Relaxed structures from a DFT study of Sn on Si's site next to interstitial N in Si (Fd-3m)

They can include metastable forms, forms that only their symmetry keeps from distorting, and reference structures, such as a clean host or a free molecule. Many lattices were held, and may come from another functional. Learned potentials proposed many of the starting structures, and made any amorphous part.

A supercell with the defect (1 N, 215 Si and 1 Sn atoms, charge +1), relaxed in r2SCAN:
217
Lattice="16.3327 0 0 0 0 16.3327 0 -16.3327 0" pbc="T T T"
Si 11.564 -15.652 0.682
Si 0.688 -15.644 0.693
Si 6.16 -15.641 0.691
Si 3.421 -12.898 0.701
Si 8.85 -12.928 0.674
Si 14.291 -12.925 0.682
Si 0.683 -10.201 0.68
Si 6.128 -10.204 0.682
Si 11.567 -10.211 0.675
Si 3.403 -7.487 0.679
Si 8.843 -7.489 0.682
Si 14.28 -7.523 0.69
Si 0.68 -4.78 0.697
Si 6.126 -4.765 0.679
Si 11.538 -4.783 0.698
Si 3.419 -2.042 0.697
Si 8.839 -2.044 0.681
Si 14.282 -2.05 0.694
Si 4.79 -14.275 2.034
Si 10.203 -14.288 2.038
Si 15.653 -14.283 2.039
Si 7.49 -11.567 2.038
Si 12.929 -11.563 2.039
Si 2.052 -11.538 2.04
Si 10.207 -8.85 2.039
Si 15.651 -8.855 2.044
Si 4.766 -8.843 2.041
Si 12.916 -6.151 2.033
Si 2.046 -6.134 2.049
Si 7.483 -6.126 2.042
Si 4.774 -3.406 2.05
Si 10.179 -3.414 2.038
Si 15.649 -3.412 2.042
Si 2.052 -0.677 2.041
Si 7.493 -0.679 2.045
Si 12.922 -0.68 2.04
Si 3.425 -15.639 3.378
Si 8.838 -15.646 3.397
Si 14.284 -15.644 3.389
Si 0.683 -12.9 3.374
Si 6.134 -12.921 3.41
Si 11.561 -12.922 3.391
Si 3.407 -10.194 3.412
Si 8.846 -10.207 3.402
Si 14.286 -10.2 3.398
Si 0.679 -7.496 3.401
Si 6.122 -7.484 3.404
Si 11.56 -7.495 3.41
Si 3.407 -4.768 3.401
Si 8.835 -4.768 3.41
Si 14.277 -4.787 3.378
Si 0.68 -2.041 3.387
Si 6.134 -2.04 3.403
Si 11.539 -2.045 3.374
Si 12.922 -14.281 4.742
Si 2.071 -14.248 4.702
Si 15.658 -11.544 4.739
Si 15.637 -6.141 4.743
Si 2.04 -3.4 4.742
Si 12.887 -3.431 4.702
Si 4.78 -0.665 4.744
Si 10.183 -0.685 4.738
Si 15.65 -0.676 4.734
Si 7.491 -14.285 4.769
Si 4.772 -11.556 4.766
Si 10.207 -11.567 4.762
Si 12.926 -8.85 4.769
Si 2.04 -8.845 4.77
Si 7.484 -8.844 4.761
Si 4.763 -6.123 4.768
Si 10.197 -6.131 4.766
Si 7.487 -3.401 4.769
Si 0.698 -15.592 6.029
Si 14.231 -2.059 6.026
Si 6.129 -15.649 6.127
Si 11.527 -15.639 6.071
Si 3.409 -12.921 6.117
Si 8.851 -12.925 6.131
Si 14.279 -12.888 6.072
Si 0.68 -10.208 6.129
Si 6.127 -10.198 6.13
Si 11.564 -10.212 6.13
Si 3.4 -7.484 6.126
Si 8.838 -7.488 6.129
Si 14.288 -7.489 6.128
Si 0.676 -4.777 6.081
Si 6.125 -4.761 6.124
Si 11.56 -4.769 6.119
Si 3.416 -2.037 6.082
Si 8.847 -2.041 6.13
Si 15.672 -14.223 7.382
Si 15.565 -3.45 7.373
Si 12.865 -0.7 7.381
Si 2.094 -0.592 7.375
Si 4.769 -14.281 7.481
Si 10.214 -14.294 7.482
Si 2.046 -11.571 7.487
Si 7.488 -11.563 7.485
Si 12.934 -11.574 7.482
Si 4.761 -8.84 7.489
Si 10.203 -8.848 7.485
Si 15.65 -8.848 7.489
Si 2.017 -6.125 7.468
Si 7.48 -6.121 7.489
Si 12.922 -6.128 7.483
Si 4.767 -3.377 7.466
Si 10.212 -3.406 7.488
Si 7.488 -0.677 7.489
Si 0.37 -1.728 8.441
Si 14.367 -15.727 8.588
Si 8.854 -15.651 8.848
Si 3.411 -15.642 8.849
Si 11.639 -12.999 8.845
Si 0.673 -12.936 8.839
Si 6.131 -12.925 8.847
Si 3.404 -10.207 8.848
Si 14.29 -10.215 8.848
Si 11.564 -7.491 8.847
Si 8.846 -4.765 8.848
Si 14.284 -4.769 8.849
Si 3.365 -4.724 8.776
Si 11.576 -2.033 8.839
Si 8.862 -10.223 8.85
Si 0.675 -7.485 8.853
Si 6.102 -7.463 8.852
Si 6.124 -2.036 8.852
N 15.555 -0.584 9.115
Si 13.06 -14.421 10.166
Si 2.043 -14.293 10.204
Si 7.508 -14.274 10.205
Si 4.767 -11.567 10.208
Si 10.248 -11.609 10.193
Si 15.657 -11.575 10.205
Si 12.914 -8.868 10.205
Si 2.041 -8.847 10.207
Si 7.484 -8.844 10.204
Si 15.611 -6.159 10.215
Si 4.717 -6.077 10.205
Si 10.207 -6.127 10.208
Si 7.486 -3.401 10.206
Si 12.932 -3.404 10.205
Sn 1.8 -3.162 10.246
Si 10.215 -0.684 10.205
Si 4.798 -0.639 10.214
Si 15.882 -0.915 10.761
Si 11.611 -15.68 11.552
Si 6.155 -15.623 11.572
Si 14.32 -12.973 11.551
Si 3.406 -12.93 11.571
Si 8.874 -12.932 11.564
Si 0.681 -10.211 11.567
Si 6.13 -10.207 11.568
Si 11.571 -10.236 11.564
Si 3.394 -7.478 11.566
Si 8.846 -7.491 11.568
Si 14.261 -7.516 11.572
Si 6.117 -4.755 11.565
Si 11.569 -4.767 11.572
Si 8.85 -2.043 11.567
Si 0.546 -4.854 11.687
Si 3.49 -1.906 11.684
Si 0.827 -15.603 11.752
Si 14.239 -2.188 11.754
Si 4.776 -14.282 12.938
Si 10.241 -14.305 12.91
Si 2.045 -11.566 12.929
Si 7.503 -11.568 12.92
Si 12.944 -11.603 12.909
Si 10.208 -8.864 12.92
Si 15.65 -8.854 12.927
Si 4.767 -8.84 12.923
Si 7.48 -6.127 12.922
Si 12.921 -6.137 12.939
Si 10.205 -3.406 12.93
Si 7.494 -0.678 12.928
Si 15.655 -14.28 12.989
Si 2.039 -6.142 12.954
Si 4.782 -3.399 12.954
Si 12.916 -0.683 12.991
Si 15.617 -3.496 13.103
Si 2.135 -0.645 13.105
Si 8.866 -15.654 14.277
Si 14.297 -15.659 14.329
Si 0.7 -12.913 14.32
Si 6.139 -12.919 14.286
Si 11.576 -12.938 14.285
Si 3.408 -10.204 14.286
Si 8.848 -10.209 14.291
Si 14.292 -10.228 14.276
Si 0.674 -7.503 14.305
Si 6.124 -7.486 14.29
Si 11.557 -7.502 14.287
Si 3.4 -4.761 14.296
Si 8.842 -4.77 14.286
Si 0.693 -2.056 14.346
Si 11.55 -2.061 14.321
Si 6.142 -2.036 14.304
Si 3.47 -15.598 14.399
Si 14.238 -4.831 14.398
Si 7.504 -14.289 15.636
Si 4.775 -11.559 15.645
Si 10.212 -11.572 15.645
Si 12.928 -8.865 15.636
Si 10.198 -6.136 15.645
Si 2.056 -14.257 15.698
Si 12.926 -14.287 15.663
Si 15.652 -11.562 15.659
Si 2.045 -8.851 15.653
Si 7.487 -8.847 15.65
Si 15.652 -6.167 15.695
Si 4.765 -6.125 15.651
Si 2.056 -3.417 15.687
Si 7.491 -3.406 15.653
Si 12.898 -3.417 15.697
Si 4.806 -0.68 15.694
Si 10.199 -0.68 15.662
Si 15.657 -0.686 15.684
